Relaxed structures from a DFT study of a Si vacancy near the interface of pseudomorphic Si0.5Ge0.5 on Si(001)

They can include metastable forms and reference structures, such as a clean host or a free molecule. Learned potentials proposed many of the starting structures, and made any amorphous part.

A periodic cell (Ge60Si179, net moment 2 μB), relaxed in HSE06:
239
Lattice="12.174 0 0 0 12.174 0 0 0 33.1968" pbc="T T T"
Ge 7.914 0.607 0.685
Si 11.597 1.829 0.667
Si 3.048 3.032 0.726
Si 6.675 4.277 0.666
Ge 10.35 5.482 0.662
Ge 1.839 6.679 0.711
Si 5.47 7.978 0.684
Ge 9.123 9.174 0.698
Ge 0.637 10.323 0.693
Si 4.274 11.584 0.721
Ge 0.026 0.029 2.108
Si 3.652 1.214 2.109
Ge 7.247 2.461 2.106
Ge 10.998 3.635 2.097
Si 2.413 4.821 2.11
Ge 6.073 6.119 2.051
Ge 9.788 7.325 2.129
Si 1.231 8.504 2.121
Si 4.894 9.773 2.094
Si 8.479 10.97 2.124
Si 1.864 0.616 3.516
Si 5.442 1.791 3.518
Ge 9.126 3.044 3.522
Si 0.627 4.259 3.521
Ge 4.229 5.476 3.501
Ge 7.899 6.732 3.528
Si 11.64 7.88 3.519
Ge 3.059 9.152 3.51
Si 6.682 10.366 3.511
Ge 10.318 11.558 3.508
Ge 1.219 2.426 4.948
Ge 4.856 3.616 4.948
Si 0.022 6.063 4.891
Si 3.642 7.303 4.906
Si 7.279 8.563 4.899
Ge 10.989 9.698 4.909
Si 2.462 11.003 4.909
Si 6.074 12.17 4.902
Ge 9.719 1.21 4.996
Ge 8.492 4.872 4.971
Si 7.841 0.61 6.332
Ge 1.84 6.652 6.322
Ge 5.469 7.896 6.297
Ge 9.117 9.081 6.328
Ge 0.64 10.411 6.344
Si 4.261 11.592 6.282
Si 11.572 1.807 6.382
Si 3.031 3.049 6.374
Si 6.68 4.211 6.362
Ge 10.393 5.469 6.355
Si 7.254 2.403 7.724
Si 10.987 3.613 7.736
Ge 4.84 9.769 7.709
Ge 8.541 10.978 7.729
Si -0.001 0.029 7.795
Ge 3.648 1.205 7.755
Si 2.456 4.838 7.761
Ge 6.072 6.04 7.765
Si 9.71 7.266 7.769
Ge 1.189 8.509 7.752
Ge 9.122 2.997 9.088
Si 7.914 6.675 9.137
Si 10.373 11.531 9.15
Si 1.809 0.604 9.174
Si 5.478 1.851 9.155
Ge 0.624 4.218 9.176
Si 4.236 5.426 9.169
Ge 11.513 7.878 9.204
Ge 3.023 9.139 9.194
Ge 6.691 10.354 9.159
Ge 8.505 4.846 10.533
Ge 6.098 0.046 10.588
Ge 9.726 1.16 10.565
Si 1.257 2.391 10.593
Si 4.826 3.619 10.551
Si 0.018 6.044 10.592
Ge 3.643 7.246 10.6
Ge 7.301 8.479 10.576
Si 10.899 9.735 10.567
Si 2.386 10.983 10.555
Si 7.925 0.591 12.026
Ge 11.59 1.777 11.992
Si 3.05 3.018 11.975
Ge 6.66 4.191 11.976
Ge 10.354 5.445 11.984
Si 1.803 6.614 11.992
Si 5.479 7.86 11.984
Si 9.111 9.161 11.974
Ge 0.565 10.346 11.958
Ge 4.205 11.583 11.966
Si 3.643 1.231 13.38
Si 7.322 2.386 13.404
Si 2.421 4.813 13.371
Ge 6.046 6.05 13.426
Ge 9.677 7.314 13.38
Ge 1.189 8.465 13.367
Ge 4.876 9.705 13.357
Si 8.544 10.953 13.378
Si 12.134 12.126 13.421
Ge 10.927 3.593 13.463
Ge 1.815 0.592 14.762
Ge 5.481 1.792 14.814
Si 0.628 4.238 14.772
Si 4.199 5.415 14.8
Si 7.899 6.627 14.806
Ge 11.508 7.931 14.841
Ge 3.048 9.053 14.808
Ge 6.723 10.346 14.797
Si 10.326 11.527 14.797
Si 9.064 2.976 14.854
Ge 1.197 2.435 16.214
Si 4.853 3.642 16.193
Si 8.506 4.823 16.181
Ge 0.012 6.039 16.195
Si 3.642 7.217 16.194
Ge 7.313 8.457 16.214
Si 10.896 9.771 16.241
Ge 2.423 10.923 16.224
Si 6.074 12.131 16.247
Ge 9.648 1.105 16.287
Si 6.688 4.226 17.549
Si 11.527 1.792 17.604
Si 3.064 3.032 17.587
Si 10.332 5.407 17.552
Si 1.844 6.678 17.589
Si 5.442 7.859 17.564
Si 0.556 10.335 17.589
Si 4.276 11.535 17.609
Si 9.11 9.108 17.651
Si 7.806 0.412 17.772
Si 3.644 1.2 18.944
Si 7.282 2.398 18.938
Si 10.942 3.625 18.945
Si 2.45 4.857 18.942
Si 6.103 6.06 18.919
Si 9.783 7.248 18.897
Si 1.216 8.515 18.921
Si 4.876 9.687 18.914
Si 12.122 12.147 18.952
Si 8.334 10.679 19.266
Si 7.929 6.759 20.242
Si 1.798 0.605 20.29
Si 5.462 1.835 20.305
Si 9.104 3.057 20.291
Si 0.609 4.26 20.284
Si 4.276 5.49 20.288
Si 11.577 7.905 20.286
Si 3.047 9.149 20.269
Si 10.287 11.534 20.329
Si 7.423 8.825 21.313
Si 1.222 2.444 21.645
Si 8.526 4.924 21.629
Si 0.031 6.097 21.642
Si 3.687 7.344 21.618
Si 2.46 10.973 21.638
Si 6.113 0.039 21.656
Si 9.736 1.235 21.655
Si 4.876 3.676 21.656
Si 11.015 9.749 21.66
Si 5.584 8.091 22.807
Si 9.135 9.187 22.933
Si 7.919 0.647 23.012
Si 11.57 1.847 23
Si 3.048 3.069 22.999
Si 6.711 4.311 22.988
Si 10.363 5.506 22.987
Si 1.864 6.725 22.991
Si 0.652 10.37 23.01
Si 4.284 11.601 22.983
Si 6.133 6.217 24.246
Si 3.667 1.25 24.349
Si 9.734 7.348 24.314
Si 4.904 9.775 24.314
Si 8.541 10.985 24.344
Si 0.015 0.023 24.357
Si 7.318 2.487 24.359
Si 10.969 3.682 24.353
Si 2.455 4.903 24.35
Si 1.244 8.541 24.356
Si 4.308 5.557 25.647
Si 1.842 0.641 25.709
Si 5.493 1.863 25.704
Si 9.148 3.077 25.717
Si 0.624 4.298 25.707
Si 7.926 6.739 25.685
Si 11.566 7.951 25.689
Si 3.08 9.155 25.689
Si 6.713 10.379 25.698
Si 10.361 11.59 25.711
Si 4.897 3.714 27.031
Si 6.102 0.03 27.059
Si 9.753 1.244 27.071
Si 1.233 2.472 27.065
Si 8.529 4.908 27.059
Si 0.001 6.125 27.059
Si 3.672 7.334 27.053
Si 7.317 8.552 27.06
Si 10.969 9.765 27.069
Si 2.46 10.982 27.051
Si 7.922 0.632 28.426
Si 11.584 1.853 28.427
Si 3.07 3.093 28.403
Si 6.709 4.287 28.422
Si 10.355 5.508 28.424
Si 1.838 6.729 28.413
Si 5.492 7.933 28.418
Si 9.138 9.156 28.428
Si 0.633 10.374 28.414
Si 4.277 11.593 28.418
Si 0.027 0.024 29.781
Si 3.666 1.254 29.768
Si 7.308 2.454 29.788
Si 10.967 3.676 29.785
Si 2.448 4.903 29.778
Si 6.09 6.106 29.784
Si 9.739 7.326 29.788
Si 1.232 8.553 29.78
Si 4.88 9.758 29.771
Si 8.529 10.983 29.79
Si 1.854 0.631 31.148
Si 9.139 3.056 31.143
Si 0.63 4.274 31.139
Si 7.908 6.713 31.148
Si 11.573 7.937 31.131
Si 3.062 9.152 31.143
Si 6.694 10.366 31.14
Si 10.37 11.591 31.134
Si 5.475 1.848 31.151
Si 4.268 5.5 31.156
Si 6.061 0.007 32.502
Si 9.775 1.236 32.505
Si 1.243 2.451 32.518
Si 4.849 3.664 32.526
Si 8.49 4.868 32.494
Si 0.013 6.106 32.473
Si 3.675 7.336 32.511
Si 7.283 8.539 32.503
Si 10.964 9.762 32.485
Si 2.484 10.978 32.512

A periodic cell (Ge60Si179, charge -1, net moment 1 μB), relaxed in HSE06:
239
Lattice="12.174 0 0 0 12.174 0 0 0 33.1968" pbc="T T T"
Ge 7.923 0.602 0.682
Si 11.606 1.825 0.665
Si 3.057 3.026 0.724
Si 6.686 4.271 0.661
Ge 10.358 5.477 0.657
Ge 1.847 6.674 0.708
Si 5.477 7.973 0.68
Ge 9.13 9.169 0.694
Ge 0.643 10.317 0.69
Si 4.281 11.579 0.719
Ge 6.079 6.114 2.048
Ge 0.032 0.025 2.107
Si 3.658 1.21 2.11
Ge 7.254 2.457 2.106
Ge 11.003 3.632 2.096
Si 2.419 4.817 2.109
Ge 9.794 7.321 2.127
Si 1.236 8.5 2.121
Si 4.899 9.768 2.093
Si 8.484 10.966 2.123
Si 1.868 0.617 3.518
Si 5.446 1.793 3.52
Ge 9.13 3.046 3.524
Si 0.631 4.26 3.522
Ge 4.232 5.477 3.502
Ge 7.902 6.734 3.528
Si 11.644 7.881 3.52
Ge 3.062 9.152 3.512
Si 6.684 10.367 3.512
Ge 10.322 11.559 3.509
Si 0.024 6.064 4.894
Si 3.643 7.305 4.91
Si 7.28 8.566 4.902
Ge 10.992 9.699 4.912
Si 2.463 11.005 4.913
Si 6.075 12.172 4.906
Ge 9.72 1.212 4.999
Ge 1.221 2.428 4.952
Ge 4.857 3.617 4.952
Ge 8.491 4.875 4.974
Si 7.841 0.618 6.336
Ge 1.839 6.657 6.329
Ge 5.467 7.904 6.304
Ge 9.116 9.089 6.332
Ge 0.64 10.415 6.35
Si 4.26 11.598 6.289
Si 11.571 1.813 6.388
Si 3.031 3.054 6.382
Si 6.677 4.22 6.369
Ge 10.391 5.476 6.359
Si 7.251 2.413 7.73
Si 10.982 3.621 7.741
Ge 4.835 9.778 7.72
Ge 8.538 10.987 7.735
Si 12.171 0.035 7.802
Ge 3.645 1.211 7.766
Si 2.452 4.844 7.772
Ge 6.067 6.05 7.776
Si 9.707 7.275 7.773
Ge 1.185 8.514 7.763
Ge 9.117 3.011 9.098
Si 7.91 6.69 9.145
Si 1.803 0.613 9.187
Si 5.476 1.863 9.165
Ge 0.615 4.227 9.185
Si 4.227 5.442 9.184
Ge 11.505 7.889 9.215
Ge 3.015 9.151 9.208
Ge 6.687 10.368 9.169
Si 10.368 11.544 9.157
Ge 8.503 4.866 10.543
Ge 6.093 0.06 10.601
Ge 9.717 1.173 10.574
Si 1.241 2.4 10.606
Si 4.823 3.634 10.561
Si 0.007 6.054 10.604
Ge 3.63 7.263 10.622
Ge 7.298 8.494 10.587
Si 10.891 9.751 10.578
Si 2.374 10.994 10.575
Si 7.92 0.606 12.042
Ge 11.572 1.786 12.013
Si 3.036 3.038 11.976
Ge 6.658 4.214 11.987
Ge 10.347 5.459 12.006
Si 1.779 6.641 12.012
Si 5.475 7.882 11.997
Si 9.105 9.182 11.989
Ge 0.548 10.363 11.98
Ge 4.199 11.597 11.979
Si 3.625 1.254 13.378
Si 7.319 2.409 13.412
Si 2.41 4.835 13.376
Ge 6.048 6.077 13.441
Ge 9.679 7.339 13.396
Ge 1.151 8.486 13.404
Ge 4.879 9.725 13.377
Si 8.535 10.97 13.403
Ge 10.908 3.601 13.489
Si 12.098 12.136 13.452
Ge 1.794 0.615 14.756
Ge 5.467 1.822 14.8
Si 0.617 4.263 14.779
Si 4.19 5.443 14.8
Si 7.903 6.665 14.82
Ge 3.036 9.072 14.807
Ge 6.721 10.37 14.833
Si 9.05 2.972 14.893
Ge 11.461 7.985 14.911
Si 10.297 11.529 14.857
Si 6.069 0.015 16.248
Ge 1.181 2.455 16.216
Si 4.846 3.671 16.186
Si 8.505 4.852 16.181
Ge -0.001 6.065 16.207
Si 3.641 7.241 16.198
Ge 2.384 10.941 16.206
Ge 7.356 8.492 16.259
Ge 9.582 1.087 16.361
Si 10.777 9.789 16.371
Si 6.676 4.284 17.538
Si 5.448 7.893 17.545
Si 11.514 1.8 17.606
Si 3.059 3.052 17.579
Si 10.322 5.437 17.566
Si 1.844 6.697 17.588
Si 0.537 10.344 17.591
Si 4.241 11.57 17.552
Si 7.725 0.387 17.89
Si 8.968 9.255 17.895
Si 3.671 1.226 18.926
Si 7.269 2.457 18.902
Si 10.944 3.641 18.942
Si 2.457 4.875 18.938
Si 6.112 6.104 18.92
Si 9.778 7.294 18.897
Si 1.277 8.548 18.924
Si 5.014 9.791 18.863
Si 12.164 12.17 18.953
Si 7.167 10.554 19.7
Si 3.158 9.179 20.242
Si 1.843 0.617 20.279
Si 5.485 1.863 20.294
Si 9.107 3.043 20.274
Si 0.619 4.263 20.276
Si 4.292 5.494 20.281
Si 7.961 6.71 20.269
Si 11.614 7.907 20.266
Si 10.34 11.548 20.286
Si 7.413 8.698 21.409
Si 6.241 12.12 21.428
Si 9.75 1.216 21.617
Si 1.241 2.444 21.632
Si 4.885 3.679 21.65
Si 8.542 4.881 21.632
Si 0.043 6.097 21.635
Si 3.712 7.346 21.612
Si 11.004 9.742 21.618
Si 2.501 10.971 21.616
Si 7.924 0.611 22.948
Si 5.597 8.009 22.862
Si 9.159 9.143 22.939
Si 4.395 11.57 22.877
Si 11.586 1.834 22.975
Si 3.066 3.06 22.992
Si 6.724 4.28 22.992
Si 10.379 5.489 22.982
Si 1.881 6.719 22.974
Si 0.667 10.358 22.968
Si 0.037 0.007 24.325
Si 3.729 1.206 24.282
Si 7.334 2.437 24.326
Si 10.988 3.664 24.339
Si 2.472 4.893 24.341
Si 6.142 6.161 24.28
Si 9.764 7.326 24.322
Si 1.258 8.536 24.336
Si 4.931 9.762 24.288
Si 8.557 10.967 24.312
Si 1.887 0.615 25.656
Si 5.513 1.837 25.685
Si 9.16 3.047 25.691
Si 0.642 4.282 25.696
Si 4.317 5.522 25.662
Si 7.948 6.713 25.688
Si 11.594 7.931 25.686
Si 3.101 9.151 25.665
Si 6.736 10.36 25.679
Si 10.378 11.574 25.684
Si 6.119 0.009 27.045
Si 1.266 2.443 27.031
Si 4.91 3.679 27.029
Si 8.548 4.877 27.048
Si 3.687 7.325 27.039
Si 7.334 8.536 27.05
Si 2.476 10.969 27.032
Si 9.773 1.224 27.053
Si 0.024 6.107 27.055
Si 10.983 9.753 27.053
Si 7.94 0.616 28.412
Si 11.61 1.834 28.401
Si 3.083 3.068 28.397
Si 6.725 4.266 28.413
Si 10.371 5.488 28.414
Si 1.858 6.718 28.406
Si 5.506 7.92 28.408
Si 9.154 9.143 28.417
Si 0.647 10.365 28.398
Si 4.292 11.578 28.406
Si 0.042 0.012 29.77
Si 3.679 1.234 29.764
Si 7.324 2.436 29.78
Si 10.989 3.656 29.769
Si 2.465 4.887 29.768
Si 6.103 6.09 29.773
Si 9.751 7.311 29.776
Si 1.244 8.544 29.77
Si 4.892 9.745 29.763
Si 8.543 10.969 29.781
Si 1.864 0.618 31.144
Si 5.488 1.836 31.145
Si 9.157 3.043 31.131
Si 0.644 4.264 31.131
Si 4.281 5.488 31.149
Si 7.919 6.702 31.139
Si 11.584 7.928 31.122
Si 3.072 9.143 31.136
Si 6.705 10.357 31.133
Si 10.382 11.582 31.125
Si 9.786 1.226 32.5
Si 1.255 2.442 32.513
Si 4.86 3.653 32.521
Si 8.502 4.857 32.485
Si 0.023 6.098 32.466
Si 3.685 7.326 32.505
Si 7.292 8.529 32.497
Si 10.973 9.753 32.479
Si 2.493 10.967 32.51
Si 6.071 12.17 32.499

A periodic cell (Ge60Si179, charge -1, net moment 1 μB), relaxed in HSE06:
239
Lattice="12.174 0 0 0 12.174 0 0 0 33.1968" pbc="T T T"
Ge 7.918 0.607 0.681
Si 11.6 1.829 0.662
Si 3.05 3.032 0.722
Si 6.678 4.277 0.663
Ge 10.354 5.482 0.657
Ge 1.842 6.68 0.707
Si 5.472 7.979 0.68
Ge 9.127 9.174 0.693
Ge 0.64 10.323 0.686
Si 4.276 11.585 0.717
Ge 6.077 6.119 2.049
Ge 0.03 0.029 2.105
Si 3.655 1.215 2.107
Ge 7.252 2.461 2.105
Ge 11.002 3.635 2.094
Si 2.417 4.822 2.107
Ge 9.793 7.326 2.127
Si 1.234 8.505 2.119
Si 4.897 9.773 2.092
Si 8.483 10.97 2.123
Si 1.868 0.617 3.516
Si 5.445 1.793 3.518
Ge 9.13 3.046 3.522
Si 0.631 4.261 3.522
Ge 4.232 5.478 3.501
Ge 7.903 6.734 3.528
Si 11.644 7.883 3.519
Ge 3.062 9.154 3.51
Si 6.685 10.367 3.511
Ge 10.322 11.56 3.509
Si 0.027 6.065 4.893
Si 3.646 7.306 4.908
Si 7.284 8.566 4.901
Ge 10.994 9.7 4.913
Si 2.466 11.006 4.912
Si 6.078 12.172 4.904
Ge 9.724 1.212 4.998
Ge 1.223 2.428 4.95
Ge 4.86 3.618 4.95
Ge 8.497 4.874 4.973
Si 7.846 0.613 6.336
Ge 1.844 6.655 6.327
Ge 5.473 7.9 6.301
Ge 9.121 9.083 6.333
Si 4.265 11.595 6.286
Si 11.576 1.81 6.388
Si 3.035 3.052 6.379
Si 6.684 4.214 6.365
Ge 10.398 5.472 6.36
Ge 0.645 10.414 6.35
Si 7.259 2.407 7.729
Si 10.992 3.617 7.744
Ge 4.844 9.773 7.715
Ge 8.546 10.982 7.736
Si 0.005 0.033 7.804
Ge 3.653 1.208 7.762
Si 2.46 4.841 7.769
Ge 6.077 6.043 7.771
Si 9.715 7.269 7.776
Ge 1.194 8.512 7.761
Ge 9.125 3.001 9.097
Si 7.918 6.679 9.146
Si 1.815 0.61 9.186
Si 5.484 1.855 9.163
Ge 0.628 4.223 9.187
Si 4.242 5.431 9.177
Ge 11.517 7.881 9.215
Ge 3.028 9.144 9.204
Ge 6.696 10.359 9.167
Si 10.378 11.535 9.16
Ge 8.508 4.851 10.545
Ge 6.102 0.051 10.598
Ge 9.73 1.165 10.575
Si 1.265 2.399 10.609
Si 4.833 3.624 10.561
Si 0.02 6.048 10.606
Ge 3.65 7.25 10.61
Ge 7.306 8.484 10.586
Si 10.905 9.74 10.58
Si 2.391 10.989 10.568
Si 7.929 0.596 12.038
Ge 11.595 1.782 12.003
Si 3.061 3.027 11.992
Ge 6.664 4.196 11.991
Ge 10.354 5.45 12.001
Si 1.81 6.619 12.003
Si 5.486 7.868 11.998
Si 9.115 9.167 11.988
Ge 0.572 10.35 11.973
Ge 4.211 11.587 11.981
Si 3.652 1.237 13.395
Si 7.324 2.389 13.419
Si 2.437 4.828 13.391
Ge 6.051 6.058 13.442
Ge 9.677 7.321 13.399
Ge 1.203 8.469 13.382
Ge 4.885 9.711 13.376
Si 8.545 10.958 13.393
Si 12.137 12.133 13.433
Ge 10.928 3.596 13.479
Ge 1.82 0.595 14.773
Ge 5.489 1.793 14.836
Si 0.636 4.244 14.777
Si 4.21 5.444 14.833
Si 7.897 6.639 14.831
Ge 11.517 7.935 14.849
Ge 3.057 9.061 14.83
Ge 6.73 10.352 14.823
Si 10.328 11.532 14.81
Si 9.066 2.97 14.874
Ge 1.198 2.441 16.22
Si 4.858 3.653 16.204
Si 8.508 4.824 16.194
Ge 0.027 6.044 16.201
Si 3.679 7.253 16.246
Si 10.903 9.771 16.247
Ge 2.433 10.934 16.24
Ge 9.633 1.094 16.317
Ge 7.31 8.464 16.251
Si 6.071 12.131 16.281
Si 11.53 1.787 17.609
Si 3.062 3.044 17.592
Si 6.69 4.231 17.567
Si 10.347 5.4 17.553
Si 1.855 6.694 17.598
Si 0.561 10.339 17.59
Si 4.27 11.53 17.642
Si 5.45 7.951 17.657
Si 9.131 9.106 17.663
Si 7.801 0.375 17.823
Si 3.647 1.219 18.946
Si 10.946 3.619 18.949
Si 2.455 4.869 18.948
Si 6.111 6.082 18.927
Si 9.799 7.235 18.895
Si 1.228 8.528 18.93
Si 7.266 2.387 18.955
Si 12.128 12.145 18.959
Si 4.99 9.822 19.079
Si 8.331 10.605 19.337
Si 7.955 6.736 20.249
Si 1.804 0.607 20.291
Si 5.455 1.812 20.339
Si 9.107 3.036 20.29
Si 0.613 4.26 20.284
Si 4.284 5.499 20.293
Si 11.588 7.906 20.285
Si 3.064 9.181 20.256
Si 10.3 11.519 20.328
Si 7.494 8.838 21.256
Si 6.093 12.018 21.45
Si 1.216 2.441 21.644
Si 4.872 3.675 21.648
Si 8.536 4.9 21.626
Si 0.04 6.097 21.641
Si 3.699 7.368 21.604
Si 2.462 10.979 21.649
Si 9.715 1.208 21.654
Si 11.031 9.743 21.667
Si 5.62 8.116 22.762
Si 7.833 0.59 22.915
Si 9.151 9.17 22.931
Si 4.315 11.628 22.94
Si 11.556 1.838 22.991
Si 3.045 3.072 22.996
Si 6.71 4.303 22.982
Si 10.37 5.497 22.984
Si 1.879 6.732 22.981
Si 0.66 10.372 23.013
Si 6.142 6.229 24.217
Si 3.668 1.243 24.331
Si 7.31 2.441 24.309
Si 10.969 3.672 24.347
Si 2.457 4.907 24.343
Si 9.745 7.339 24.312
Si 4.911 9.79 24.277
Si 8.529 10.989 24.305
Si 0.011 0.022 24.354
Si 1.252 8.541 24.353
Si 4.319 5.561 25.628
Si 1.845 0.641 25.696
Si 5.494 1.859 25.685
Si 9.132 3.056 25.686
Si 0.626 4.296 25.7
Si 7.927 6.734 25.673
Si 11.574 7.945 25.684
Si 3.098 9.157 25.669
Si 6.715 10.374 25.675
Si 10.346 11.589 25.69
Si 6.104 0.026 27.041
Si 4.904 3.713 27.012
Si 8.526 4.893 27.036
Si 3.679 7.335 27.039
Si 7.319 8.551 27.045
Si 2.465 10.98 27.035
Si 9.751 1.241 27.057
Si 1.237 2.468 27.056
Si 0.005 6.12 27.054
Si 10.965 9.766 27.052
Si 7.921 0.629 28.414
Si 11.584 1.851 28.413
Si 3.076 3.093 28.39
Si 6.711 4.284 28.411
Si 10.351 5.5 28.409
Si 1.845 6.728 28.402
Si 5.497 7.931 28.408
Si 9.139 9.153 28.416
Si 0.634 10.373 28.396
Si 4.28 11.591 28.405
Si 0.03 0.023 29.768
Si 3.671 1.253 29.756
Si 7.309 2.451 29.779
Si 10.967 3.673 29.775
Si 2.453 4.901 29.768
Si 6.094 6.104 29.775
Si 9.739 7.321 29.775
Si 1.234 8.553 29.767
Si 4.883 9.757 29.762
Si 8.531 10.981 29.78
Si 1.857 0.631 31.137
Si 5.478 1.847 31.145
Si 9.141 3.054 31.135
Si 0.633 4.273 31.129
Si 4.272 5.499 31.149
Si 7.91 6.711 31.142
Si 11.575 7.934 31.119
Si 3.063 9.152 31.133
Si 6.697 10.365 31.133
Si 10.373 11.589 31.124
Si 6.064 0.006 32.497
Si 9.778 1.234 32.498
Si 1.246 2.451 32.51
Si 4.852 3.663 32.521
Si 8.492 4.867 32.489
Si 0.016 6.106 32.465
Si 3.678 7.336 32.505
Si 7.286 8.538 32.498
Si 10.967 9.76 32.477
Si 2.487 10.978 32.505
